Relaxed point defects in RuOsTe4 (P212121)

Each is one defect in a periodic cell, named by the atoms that it adds and removes. Nearby atoms may have rearranged, and its site needn't be the most stable one. Unless it was free, the lattice is the bulk crystal's, which may come from another functional.

One interstitial Os atom (Os17Ru16Te64, charge +3, atomic moments summing to 0.9 μB), loosely relaxed in r2SCAN+rVV10:
97
Lattice="0 13.0305 0 12.8431 6.5153 0 0 6.5153 -12.8925" pbc="T T T"
Te 7.637 12.044 -12.175
Te 2.314 8.514 -12.066
Te 0.805 11.811 -12.052
Os 5.145 11.894 -12.064
Te 2.318 15.106 -12.086
Te 8.815 15.119 -12.064
Te 7.285 18.36 -12.053
Te 8.778 21.598 -12.052
Te 0.845 18.339 -12.048
Os 3.089 10.811 -11.168
Os 9.68 10.92 -11.234
Ru 0.01 14.166 -11.232
Ru 6.446 14.198 -11.246
Ru 12.839 14.163 -11.233
Os 3.204 17.432 -11.244
Os 9.633 17.446 -11.237
Ru 6.411 20.697 -11.231
Te 10.483 13.374 -10.475
Te 12.003 16.606 -10.485
Te 5.608 16.659 -10.497
Te 4.021 19.859 -10.496
Te 10.454 19.885 -10.505
Te 12.05 23.115 -10.488
Te 5.521 9.987 -10.374
Te 4.019 13.559 -10.413
Te 0.803 6.834 -8.823
Te 2.343 10.052 -8.771
Te 8.823 10.108 -8.821
Te 0.793 13.349 -8.816
Te 7.238 13.352 -8.81
Te 2.391 16.63 -8.816
Te 8.823 16.622 -8.822
Te 7.233 19.871 -8.821
Ru -0.001 4.393 -8.102
Os 3.202 7.64 -8.098
Ru 6.415 10.906 -8.098
Os 3.191 14.172 -8.069
Os 9.627 14.163 -8.103
Ru 6.422 17.424 -8.106
Ru 12.824 17.42 -8.091
Os 9.627 20.687 -8.114
Te 5.551 8.557 -7.272
Te 4.06 11.806 -7.277
Te 10.492 11.813 -7.272
Te 5.554 15.088 -7.282
Te 11.968 15.08 -7.282
Te 4.074 18.322 -7.279
Te 10.484 18.338 -7.282
Te 11.97 21.602 -7.292
Te 0.851 4.478 -5.615
Te 2.35 7.725 -5.601
Te 8.783 7.734 -5.607
Te 0.853 10.988 -5.607
Te 7.28 11 -5.611
Te 2.327 14.213 -5.587
Te 8.779 14.24 -5.596
Te 7.294 17.502 -5.623
Ru 3.202 5.384 -4.794
Os 6.425 8.643 -4.786
Ru 3.206 11.886 -4.782
Ru 9.625 11.897 -4.783
Os 6.422 15.158 -4.795
Os 12.84 15.151 -4.789
Ru 9.627 18.413 -4.792
Os 12.838 21.667 -4.796
Te 5.613 6.201 -4.099
Te 4.026 9.448 -4.066
Te 10.449 9.453 -4.068
Te 5.602 12.712 -4.064
Te 12.01 12.712 -4.075
Te 4.013 15.934 -4.118
Te 10.446 15.963 -4.065
Te 12.022 19.224 -4.072
Te 0.79 2.923 -2.399
Te 8.852 6.211 -2.423
Te 2.332 6.259 -2.45
Te 0.807 9.454 -2.394
Te 7.264 9.49 -2.418
Te 2.382 12.687 -2.399
Te 8.815 12.722 -2.396
Te 7.248 15.962 -2.397
Os 6.438 5.392 -1.652
Ru 3.201 8.641 -1.661
Ru 9.631 8.646 -1.665
Os 0.001 11.894 -1.663
Os 6.427 11.91 -1.653
Os 12.84 11.902 -1.67
Ru 3.176 15.114 -1.682
Ru 9.631 15.158 -1.657
Te 4.021 4.4 -1.183
Te 5.556 7.791 -0.856
Te 4.066 10.995 -0.851
Te 10.485 10.995 -0.856
Te 10.533 17.477 -0.869
Te 11.981 7.733 -0.839
Te 5.552 14.259 -0.828
Te 11.979 14.251 -0.836

One interstitial Os atom (Os17Ru16Te64, charge +1, atomic moments summing to 0.9 μB), relaxed in r2SCAN+rVV10:
97
Lattice="0 13.0305 0 12.8431 6.5153 0 0 6.5153 -12.8925" pbc="T T T"
Os 3.253 19.607 -12.749
Te 2.16 8.756 -12.107
Te 2.351 15.065 -12.066
Te 8.779 15.069 -12.061
Te 0.883 18.384 -12.114
Te 8.791 21.592 -12.058
Te 7.285 11.807 -12.045
Te 0.853 11.856 -12.043
Te 7.313 18.336 -12.041
Os 3.236 10.932 -11.223
Os 9.649 10.911 -11.24
Ru 0.004 14.183 -11.234
Ru 6.435 14.155 -11.233
Ru 12.791 14.214 -11.249
Os 3.304 17.358 -11.21
Os 9.647 17.425 -11.24
Ru 6.477 20.668 -11.192
Te 5.617 10.083 -10.491
Te 4.043 13.362 -10.493
Te 10.438 13.355 -10.504
Te 5.665 16.57 -10.476
Te 12.014 16.633 -10.489
Te 10.459 19.88 -10.504
Te 12.036 23.127 -10.498
Te 4.176 19.768 -10.357
Te 0.817 6.849 -8.866
Te 2.403 10.105 -8.823
Te 8.822 10.101 -8.834
Te 7.244 13.345 -8.832
Te 0.824 13.356 -8.835
Te 2.405 16.598 -8.813
Te 8.83 16.614 -8.828
Te 7.275 19.857 -8.807
Ru 0.01 4.406 -8.12
Os 3.203 7.655 -8.1
Ru 0.007 10.916 -8.106
Ru 6.425 10.908 -8.099
Os 3.215 14.161 -8.092
Os 9.63 14.165 -8.106
Ru 6.437 17.419 -8.092
Os 9.644 20.683 -8.099
Te 5.567 8.566 -7.291
Te 4.073 11.812 -7.266
Te 10.496 11.813 -7.29
Te 5.57 15.072 -7.288
Te 11.983 15.084 -7.304
Te 4.078 18.321 -7.261
Te 10.499 18.329 -7.283
Te 11.991 21.608 -7.31
Te 0.861 4.487 -5.622
Te 2.344 7.724 -5.605
Te 8.775 7.725 -5.603
Te 0.865 10.992 -5.613
Te 7.292 10.99 -5.613
Te 2.347 14.238 -5.6
Te 8.776 14.239 -5.602
Te 7.286 17.502 -5.607
Ru 3.212 5.386 -4.788
Os 6.419 8.635 -4.795
Ru 3.224 11.89 -4.764
Ru 9.642 11.897 -4.794
Os 6.418 15.152 -4.783
Os 12.836 15.154 -4.802
Ru 9.626 18.412 -4.798
Os 12.832 21.679 -4.812
Te 5.608 6.191 -4.063
Te 4.023 9.442 -4.072
Te 10.441 9.453 -4.072
Te 12.028 12.712 -4.068
Te 4.02 15.98 -4.079
Te 10.442 15.966 -4.067
Te 12.003 19.231 -4.097
Te 5.62 12.703 -4.048
Te 0.771 2.956 -2.425
Te 2.39 6.192 -2.395
Te 8.812 6.189 -2.398
Te 0.803 9.449 -2.408
Te 7.26 9.428 -2.407
Te 8.84 12.711 -2.404
Te 2.302 12.771 -2.423
Te 7.249 15.978 -2.407
Os 0.001 5.39 -1.659
Os 6.426 5.369 -1.659
Ru 3.194 8.626 -1.671
Ru 9.628 8.631 -1.666
Os 6.48 11.86 -1.669
Ru 9.626 15.148 -1.663
Ru 3.138 15.19 -1.698
Os 12.796 18.411 -1.704
Te 11.95 7.729 -0.859
Te 4.218 10.86 -0.858
Te 10.493 10.979 -0.853
Te 10.476 17.487 -0.856
Te 4.08 4.47 -0.845
Te 5.576 7.719 -0.838
Te 5.548 14.2 -0.796
Te 11.984 14.26 -0.838

One interstitial Os atom (Os17Ru16Te64, charge -1, atomic moments summing to 0.7 μB), relaxed in r2SCAN+rVV10:
97
Lattice="0 13.0305 0 12.8431 6.5153 0 0 6.5153 -12.8925" pbc="T T T"
Os 3.229 19.566 -12.839
Te 2.155 8.746 -12.149
Te 2.339 15.063 -12.064
Te 8.776 15.072 -12.06
Te 0.918 18.384 -12.097
Te 8.786 21.593 -12.065
Te 0.862 11.849 -12.046
Te 7.282 11.812 -12.048
Te 7.321 18.344 -12.041
Os 3.241 10.93 -11.221
Os 9.63 10.912 -11.243
Ru 0.001 14.167 -11.228
Ru 6.438 14.157 -11.234
Ru 12.782 14.208 -11.243
Os 3.288 17.331 -11.182
Os 9.648 17.429 -11.238
Ru 6.489 20.677 -11.201
Te 5.617 10.076 -10.491
Te 10.436 13.349 -10.502
Te 4.04 13.355 -10.496
Te 5.663 16.572 -10.473
Te 12.017 16.627 -10.49
Te 10.459 19.88 -10.501
Te 12.031 23.128 -10.501
Te 4.157 19.756 -10.402
Te 0.825 6.838 -8.877
Te 2.399 10.098 -8.836
Te 8.818 10.095 -8.837
Te 7.243 13.344 -8.837
Te 0.823 13.351 -8.835
Te 2.398 16.595 -8.806
Te 8.83 16.61 -8.83
Te 7.272 19.855 -8.816
Ru 0.006 4.403 -8.109
Os 3.201 7.661 -8.106
Ru 0.005 10.916 -8.104
Ru 6.427 10.909 -8.098
Os 3.213 14.158 -8.093
Os 9.628 14.162 -8.104
Ru 6.442 17.421 -8.09
Os 9.643 20.683 -8.093
Te 5.564 8.566 -7.295
Te 4.074 11.807 -7.268
Te 10.495 11.81 -7.287
Te 5.565 15.074 -7.29
Te 11.987 15.078 -7.304
Te 4.081 18.329 -7.269
Te 10.5 18.328 -7.28
Te 11.989 21.608 -7.309
Te 0.866 4.487 -5.62
Te 2.35 7.731 -5.607
Te 8.771 7.724 -5.602
Te 0.869 10.994 -5.613
Te 7.288 10.997 -5.608
Te 2.347 14.238 -5.604
Te 8.777 14.242 -5.598
Te 7.288 17.501 -5.604
Ru 3.216 5.39 -4.794
Os 6.419 8.637 -4.796
Ru 3.226 11.89 -4.77
Ru 9.644 11.901 -4.791
Os 6.421 15.151 -4.795
Os 12.839 15.158 -4.801
Ru 9.629 18.412 -4.796
Os 12.829 21.678 -4.812
Te 5.608 6.197 -4.062
Te 4.027 9.452 -4.055
Te 10.441 9.455 -4.067
Te 12.029 12.718 -4.063
Te 4.03 15.984 -4.087
Te 10.448 15.97 -4.056
Te 12.004 19.235 -4.088
Te 5.609 12.714 -4.028
Te 0.771 2.966 -2.421
Te 2.392 6.196 -2.397
Te 8.812 6.185 -2.396
Te 7.26 9.432 -2.404
Te 0.812 9.465 -2.404
Te 8.84 12.72 -2.401
Te 2.292 12.822 -2.441
Te 7.245 15.962 -2.393
Os 6.429 5.382 -1.664
Ru 3.192 8.619 -1.673
Ru 9.628 8.628 -1.665
Os 6.493 11.86 -1.663
Os 12.839 11.907 -1.658
Ru 9.648 15.146 -1.656
Ru 3.148 15.241 -1.722
Os 12.787 18.412 -1.692
Te 11.948 7.727 -0.851
Te 10.495 10.979 -0.852
Te 4.091 4.475 -0.841
Te 5.569 7.715 -0.836
Te 4.251 10.824 -0.793
Te 5.507 14.196 -0.787
Te 11.992 14.261 -0.834
Te 10.484 17.486 -0.845

One interstitial Te atom (Os16Ru16Te65, charge +2), loosely relaxed in r2SCAN+rVV10:
97
Lattice="0 13.0305 0 12.8431 6.5153 0 0 6.5153 -12.8925" pbc="T T T"
Te 3.22 19.644 -12.815
Te 2.345 15.046 -12.076
Te 8.78 15.076 -12.063
Te 8.805 21.594 -12.061
Te 2.045 8.917 -12.033
Te 7.28 11.819 -12.049
Te 0.829 11.88 -12.034
Te 0.748 18.289 -12.02
Te 7.306 18.353 -12.047
Os 9.621 10.912 -11.235
Os 3.237 10.991 -11.202
Ru 6.436 14.174 -11.244
Ru 12.77 14.197 -11.222
Os 3.253 17.365 -11.225
Os 9.631 17.432 -11.241
Ru 6.492 20.696 -11.205
Ru 12.841 20.701 -11.227
Te 5.62 10.115 -10.489
Te 4.055 13.397 -10.493
Te 10.418 13.355 -10.495
Te 5.65 16.594 -10.492
Te 11.99 16.637 -10.474
Te 10.455 19.876 -10.499
Te 11.983 23.1 -10.461
Te 4.222 19.826 -10.242
Te 0.805 6.851 -8.831
Te 2.404 10.126 -8.798
Te 8.821 10.105 -8.82
Te 0.816 13.365 -8.825
Te 7.242 13.36 -8.836
Te 2.399 16.618 -8.814
Te 8.825 16.62 -8.828
Te 7.278 19.871 -8.806
Ru 0.006 4.401 -8.105
Os 3.202 7.667 -8.074
Ru 0.001 10.915 -8.106
Ru 6.429 10.922 -8.105
Os 3.216 14.18 -8.112
Os 9.627 14.167 -8.102
Ru 6.431 17.43 -8.1
Os 9.646 20.686 -8.099
Te 5.572 8.581 -7.285
Te 4.089 11.828 -7.296
Te 10.496 11.818 -7.278
Te 5.567 15.084 -7.297
Te 11.973 15.086 -7.293
Te 10.497 18.33 -7.281
Te 11.984 21.606 -7.294
Te 4.078 18.32 -7.246
Te 0.86 4.474 -5.612
Te 2.345 7.705 -5.582
Te 8.791 7.723 -5.598
Te 0.858 10.975 -5.628
Te 7.299 10.986 -5.617
Te 2.357 14.239 -5.619
Te 8.785 14.235 -5.601
Te 7.289 17.504 -5.616
Ru 3.21 5.364 -4.776
Os 0.001 8.623 -4.797
Os 6.432 8.629 -4.801
Ru 3.219 11.868 -4.823
Ru 9.64 11.891 -4.788
Os 0.001 15.147 -4.802
Os 6.428 15.148 -4.801
Ru 9.632 18.404 -4.793
Te 5.61 6.183 -4.069
Te 4.036 9.419 -4.093
Te 10.452 9.445 -4.063
Te 5.619 12.696 -4.079
Te 12.024 12.699 -4.061
Te 4.04 15.964 -4.08
Te 10.457 15.96 -4.068
Te 12.008 19.215 -4.089
Te 2.285 12.678 -2.588
Te 0.777 2.936 -2.408
Te 2.382 6.155 -2.402
Te 8.824 6.191 -2.401
Te 0.806 9.417 -2.403
Te 7.264 9.426 -2.414
Te 8.849 12.707 -2.399
Te 7.298 15.995 -2.44
Os 6.439 5.372 -1.667
Ru 3.201 8.553 -1.693
Ru 9.635 8.629 -1.663
Os 6.473 11.872 -1.676
Os 12.841 11.889 -1.651
Ru 3.18 15.223 -1.688
Ru 9.656 15.151 -1.664
Os 12.81 18.386 -1.688
Te 11.949 7.706 -0.851
Te 4.252 10.72 -0.929
Te 5.7 14.305 -0.87
Te 4.091 4.496 -0.833
Te 5.59 7.695 -0.848
Te 10.493 10.972 -0.847
Te 11.986 14.248 -0.834
Te 10.475 17.489 -0.847

One interstitial Te atom (Os16Ru16Te65, charge +4), loosely relaxed in r2SCAN+rVV10:
97
Lattice="0 13.0305 0 12.8431 6.5153 0 0 6.5153 -12.8925" pbc="T T T"
Te 3.509 13.2 -12.623
Te 2.345 8.535 -12.076
Te 7.314 11.83 -12.058
Te 8.828 15.073 -12.061
Te 7.294 18.324 -12.056
Te 8.777 21.586 -12.068
Te 0.764 11.794 -12.028
Te 2.026 15.392 -12.036
Te 0.838 18.385 -12.026
Os 3.237 10.893 -11.263
Ru 0.002 7.674 -11.225
Os 9.636 10.906 -11.239
Ru 6.507 14.184 -11.222
Os 9.644 17.423 -11.233
Os 3.24 17.465 -11.211
Ru 6.431 20.672 -11.247
Ru 12.78 20.705 -11.22
Te 5.636 10.06 -10.519
Te 10.467 13.348 -10.492
Te 5.63 16.623 -10.494
Te 11.995 16.583 -10.461
Te 4.052 19.89 -10.489
Te 10.418 19.868 -10.494
Te 11.995 23.151 -10.46
Te 4.326 13.225 -10.049
Te 0.817 6.841 -8.815
Te 2.402 10.085 -8.818
Te 8.822 10.098 -8.829
Te 0.8 13.374 -8.813
Te 7.307 13.353 -8.798
Te 2.409 16.642 -8.782
Te 8.837 16.618 -8.816
Te 7.242 19.863 -8.835
Ru 0.004 4.393 -8.094
Os 3.22 7.651 -8.112
Ru 0.017 10.908 -8.114
Ru 6.418 10.921 -8.124
Os 9.658 14.164 -8.095
Ru 6.44 17.425 -8.1
Os 9.628 20.68 -8.103
Os 3.198 14.179 -8.039
Te 5.568 8.565 -7.305
Te 10.503 11.807 -7.273
Te 5.578 15.099 -7.259
Te 11.995 15.085 -7.283
Te 4.101 18.338 -7.287
Te 10.511 18.331 -7.278
Te 11.97 21.601 -7.28
Te 4.063 11.78 -7.208
Te 0.873 4.453 -5.614
Te 2.368 7.709 -5.604
Te 8.788 7.715 -5.607
Te 0.859 10.978 -5.603
Te 7.293 10.994 -5.634
Te 2.343 14.205 -5.555
Te 8.802 14.231 -5.588
Te 7.315 17.492 -5.616
Ru 3.232 5.35 -4.813
Os 0.018 8.62 -4.788
Os 6.434 8.638 -4.815
Ru 3.211 11.86 -4.752
Ru 9.64 11.878 -4.787
Os 0.01 15.13 -4.787
Os 6.441 15.142 -4.789
Ru 9.651 18.398 -4.791
Te 5.641 6.177 -4.096
Te 4.044 9.438 -4.062
Te 10.468 9.435 -4.074
Te 5.617 12.694 -4.067
Te 12.029 12.686 -4.081
Te 4.043 15.933 -4.091
Te 10.466 15.955 -4.066
Te 12.034 19.205 -4.055
Te 2.348 6.114 -2.507
Te 7.345 9.515 -2.492
Te 0.809 2.886 -2.396
Te 8.871 6.174 -2.409
Te 0.796 9.427 -2.394
Te 2.393 12.655 -2.381
Te 8.838 12.706 -2.394
Te 7.274 15.938 -2.401
Os 0.003 5.349 -1.669
Os 6.483 5.367 -1.681
Ru 9.661 8.625 -1.666
Os 6.452 11.882 -1.673
Ru 3.201 15.057 -1.681
Ru 9.644 15.136 -1.662
Ru 3.206 8.616 -1.641
Os 0.013 11.874 -1.641
Te 4.225 4.221 -0.986
Te 5.81 7.829 -0.942
Te 11.956 14.209 -0.854
Te 11.989 7.718 -0.831
Te 4.107 10.97 -0.842
Te 10.497 10.967 -0.85
Te 5.591 14.203 -0.847
Te 10.506 17.474 -0.844

One interstitial Te atom (Os16Ru16Te65, charge -2), loosely relaxed in r2SCAN+rVV10:
97
Lattice="0 13.0305 0 12.8431 6.5153 0 0 6.5153 -12.8925" pbc="T T T"
Te 6.198 22.219 -12.82
Te 2.334 8.556 -12.073
Te 2.339 15.076 -12.05
Te 0.844 11.825 -12.046
Te 7.322 11.913 -12.022
Te 8.742 15.104 -12.04
Te 0.848 18.342 -12.043
Te 7.265 18.411 -12.035
Te 8.878 21.558 -11.971
Os 3.167 10.921 -11.216
Os 9.663 10.931 -11.214
Ru 0.019 14.163 -11.216
Ru 6.398 14.207 -11.212
Ru 12.834 14.168 -11.223
Os 3.206 17.432 -11.243
Os 9.622 17.43 -11.219
Ru 6.502 20.658 -10.917
Te 4.009 13.364 -10.494
Te 10.441 13.375 -10.496
Te 5.603 16.641 -10.491
Te 12.013 16.608 -10.491
Te 4.053 19.884 -10.493
Te 12.031 23.127 -10.482
Te 10.497 19.838 -10.427
Te 5.505 10.125 -10.234
Te 0.819 6.84 -8.836
Te 2.363 10.097 -8.818
Te 8.805 10.087 -8.814
Te 0.812 13.347 -8.827
Te 7.243 13.357 -8.826
Te 2.386 16.617 -8.839
Te 8.795 16.609 -8.823
Te 7.277 19.794 -8.674
Ru 0.001 4.409 -8.099
Os 3.196 7.655 -8.098
Os 3.186 14.163 -8.105
Os 9.633 14.17 -8.092
Ru 6.4 17.415 -8.068
Ru 12.826 17.433 -8.089
Ru 6.438 10.95 -8.023
Os 9.649 20.681 -8.035
Te 4.061 11.821 -7.262
Te 10.489 11.811 -7.279
Te 5.531 15.07 -7.327
Te 11.975 15.082 -7.289
Te 4.053 18.333 -7.283
Te 10.487 18.316 -7.251
Te 11.982 21.612 -7.295
Te 5.558 8.561 -7.238
Te 0.842 4.485 -5.608
Te 2.337 7.737 -5.594
Te 8.756 7.72 -5.564
Te 0.84 10.985 -5.603
Te 7.311 10.958 -5.572
Te 2.311 14.244 -5.611
Te 8.751 14.228 -5.611
Te 7.269 17.497 -5.629
Os 6.4 15.129 -4.883
Ru 3.185 5.39 -4.808
Os 6.405 8.623 -4.759
Ru 3.173 11.892 -4.803
Ru 9.628 11.892 -4.782
Os 12.826 15.147 -4.792
Ru 9.618 18.409 -4.78
Os 12.795 21.676 -4.801
Te 5.571 6.207 -4.066
Te 5.587 12.701 -4.115
Te 3.987 15.998 -4.113
Te 11.99 19.233 -4.053
Te 4.017 9.462 -4.034
Te 10.421 9.456 -4.033
Te 11.996 12.725 -4.047
Te 10.447 15.967 -4.039
Te 7.397 16.101 -2.635
Te 0.711 2.975 -2.412
Te 2.352 6.202 -2.403
Te 8.797 6.227 -2.397
Te 0.794 9.443 -2.386
Te 7.254 9.404 -2.38
Te 2.283 12.678 -2.448
Te 8.775 12.712 -2.401
Ru 3.003 15.147 -1.765
Os 6.407 5.475 -1.694
Ru 3.179 8.632 -1.65
Ru 9.624 8.629 -1.625
Os 6.434 11.743 -1.65
Os 12.795 11.909 -1.648
Ru 9.673 15.137 -1.637
Os 12.797 18.403 -1.647
Te 5.156 13.903 -1.472
Te 4.011 4.465 -0.874
Te 5.54 7.748 -0.815
Te 11.958 7.732 -0.818
Te 4.044 10.927 -0.838
Te 10.456 10.992 -0.834
Te 11.981 14.253 -0.809
Te 10.466 17.494 -0.836

One interstitial Te atom (Os16Ru16Te65, charge +1, atomic moments summing to 0.8 μB), loosely relaxed in r2SCAN+rVV10:
97
Lattice="0 13.0305 0 12.8431 6.5153 0 0 6.5153 -12.8925" pbc="T T T"
Te 3.224 19.741 -12.689
Te 1.968 8.997 -12.107
Te 7.277 11.811 -12.051
Te 2.349 15.039 -12.079
Te 8.779 15.072 -12.065
Te 7.302 18.345 -12.051
Te 8.81 21.591 -12.068
Te 0.831 11.893 -12.04
Te 0.768 18.29 -12.03
Os 9.622 10.906 -11.236
Os 3.245 11.006 -11.205
Ru 6.439 14.167 -11.245
Ru 12.75 14.187 -11.216
Os 3.251 17.335 -11.226
Os 9.629 17.429 -11.24
Ru 6.519 20.694 -11.211
Ru 12.837 20.702 -11.227
Te 5.61 10.093 -10.5
Te 10.413 13.347 -10.496
Te 4.059 13.393 -10.488
Te 5.65 16.578 -10.498
Te 11.986 16.635 -10.472
Te 10.455 19.876 -10.5
Te 11.991 23.106 -10.468
Te 4.277 19.754 -10.176
Te 0.813 6.852 -8.848
Te 2.412 10.117 -8.818
Te 8.825 10.098 -8.824
Te 0.818 13.358 -8.83
Te 7.24 13.352 -8.837
Te 2.403 16.608 -8.812
Te 8.824 16.616 -8.827
Te 7.289 19.866 -8.806
Ru 0.01 4.403 -8.106
Os 3.195 7.672 -8.056
Ru 0.004 10.91 -8.106
Ru 6.431 10.909 -8.112
Os 3.214 14.173 -8.106
Os 9.626 14.163 -8.104
Ru 6.432 17.426 -8.1
Os 9.653 20.682 -8.095
Te 5.57 8.575 -7.281
Te 4.091 11.818 -7.295
Te 10.498 11.814 -7.28
Te 5.563 15.081 -7.297
Te 11.978 15.079 -7.295
Te 10.504 18.326 -7.278
Te 11.99 21.606 -7.299
Te 4.078 18.319 -7.233
Te 0.86 4.475 -5.612
Te 2.341 7.708 -5.576
Te 8.786 7.723 -5.6
Te 0.865 10.977 -5.627
Te 7.295 10.989 -5.621
Te 2.354 14.233 -5.615
Te 8.785 14.233 -5.603
Te 7.291 17.502 -5.618
Ru 3.21 5.363 -4.774
Os 6.43 8.634 -4.797
Ru 3.22 11.868 -4.823
Ru 9.639 11.889 -4.788
Os 6.43 15.146 -4.807
Os 12.84 15.144 -4.795
Ru 9.632 18.406 -4.792
Os 12.839 21.662 -4.806
Te 5.612 6.186 -4.07
Te 4.032 9.424 -4.083
Te 10.449 9.443 -4.068
Te 5.616 12.698 -4.075
Te 12.023 12.705 -4.065
Te 4.042 15.963 -4.091
Te 10.454 15.963 -4.07
Te 12.016 19.215 -4.087
Te 2.322 12.672 -2.543
Te 0.774 2.938 -2.422
Te 2.382 6.159 -2.401
Te 8.82 6.193 -2.401
Te 0.816 9.421 -2.402
Te 7.259 9.436 -2.408
Te 8.841 12.707 -2.398
Te 7.294 15.994 -2.438
Os 6.437 5.377 -1.67
Ru 3.207 8.555 -1.692
Ru 9.633 8.63 -1.667
Os 6.463 11.875 -1.674
Os 12.837 11.895 -1.658
Ru 3.179 15.22 -1.728
Ru 9.659 15.152 -1.668
Os 12.816 18.385 -1.685
Te 11.948 7.704 -0.857
Te 4.203 10.769 -0.929
Te 5.682 14.303 -0.869
Te 4.092 4.489 -0.844
Te 5.588 7.704 -0.848
Te 10.492 10.972 -0.848
Te 11.988 14.254 -0.835
Te 10.477 17.491 -0.849

Ru in place of one Te atom (Os16Ru17Te63, charge +2), relaxed in r2SCAN+rVV10:
96
Lattice="0 13.0305 0 12.8431 6.5153 0 0 6.5153 -12.8925" pbc="T T T"
Te 2.34 8.574 -12.057
Te 2.368 15.091 -12.07
Te 8.784 15.062 -12.054
Te 0.845 18.342 -12.069
Te 8.787 21.59 -12.058
Te 0.851 11.827 -12.048
Te 7.288 11.815 -12.041
Te 7.268 18.339 -12.031
Os 3.313 17.467 -11.447
Os 9.63 17.427 -11.257
Ru 0.002 7.653 -11.241
Os 3.216 10.918 -11.238
Os 9.65 10.91 -11.242
Ru 0.012 14.179 -11.242
Ru 6.425 14.161 -11.229
Ru 6.435 20.683 -11.246
Te 5.611 10.103 -10.496
Te 4.032 13.36 -10.498
Te 10.457 13.355 -10.502
Te 5.627 16.598 -10.517
Te 12.025 16.615 -10.501
Te 4.044 19.891 -10.539
Te 10.46 19.875 -10.511
Te 12.04 23.126 -10.502
Te 0.824 6.841 -8.84
Te 2.399 10.1 -8.831
Te 8.828 10.1 -8.831
Te 7.249 13.35 -8.826
Te 0.822 13.355 -8.834
Te 2.401 16.6 -8.848
Te 8.828 16.614 -8.835
Te 7.252 19.873 -8.835
Ru 0.011 4.393 -8.116
Os 3.218 7.644 -8.113
Ru 0.005 10.91 -8.107
Ru 6.426 10.912 -8.093
Os 3.216 14.164 -8.1
Os 9.639 14.163 -8.103
Ru 6.421 17.421 -8.117
Os 9.641 20.679 -8.107
Te 5.568 8.562 -7.298
Te 4.068 11.814 -7.282
Te 10.501 11.812 -7.28
Te 5.566 15.08 -7.293
Te 11.991 15.083 -7.295
Te 4.073 18.327 -7.298
Te 10.498 18.326 -7.286
Te 11.992 21.597 -7.297
Te 0.864 4.473 -5.617
Te 2.368 7.732 -5.596
Te 8.784 7.715 -5.603
Te 0.872 10.99 -5.616
Te 7.301 10.975 -5.61
Te 2.354 14.229 -5.585
Te 8.78 14.237 -5.599
Te 7.285 17.496 -5.614
Ru 3.213 5.383 -4.799
Os 0.008 8.636 -4.796
Os 6.43 8.634 -4.793
Ru 3.236 11.881 -4.78
Ru 9.623 11.892 -4.784
Os 6.418 15.142 -4.781
Os 0.002 15.15 -4.792
Ru 9.636 18.404 -4.793
Te 5.606 6.184 -4.066
Te 10.448 9.443 -4.064
Te 4.054 9.472 -4.052
Te 5.607 12.708 -4.081
Te 12.023 12.705 -4.069
Te 4.016 15.961 -4.056
Te 10.449 15.957 -4.063
Te 12.036 19.222 -4.068
Te 0.812 2.93 -2.392
Te 2.376 6.195 -2.401
Te 8.811 6.181 -2.398
Te 7.224 9.409 -2.398
Te 0.82 9.451 -2.396
Te 8.772 12.691 -2.385
Te 7.233 15.943 -2.384
Te 2.464 12.652 -2.301
Ru 9.62 8.641 -1.66
Os 12.829 11.9 -1.661
Ru 9.623 15.141 -1.66
Os 12.835 18.405 -1.659
Os 6.413 5.366 -1.649
Ru 3.27 8.737 -1.611
Os 6.091 11.754 -1.554
Ru 3.204 15.169 -1.64
Ru 3.932 10.979 -0.898
Te 10.478 10.978 -0.857
Te 10.481 17.491 -0.86
Te 4.056 4.478 -0.843
Te 5.582 7.726 -0.814
Te 11.98 7.732 -0.844
Te 5.513 14.237 -0.806
Te 11.989 14.252 -0.84
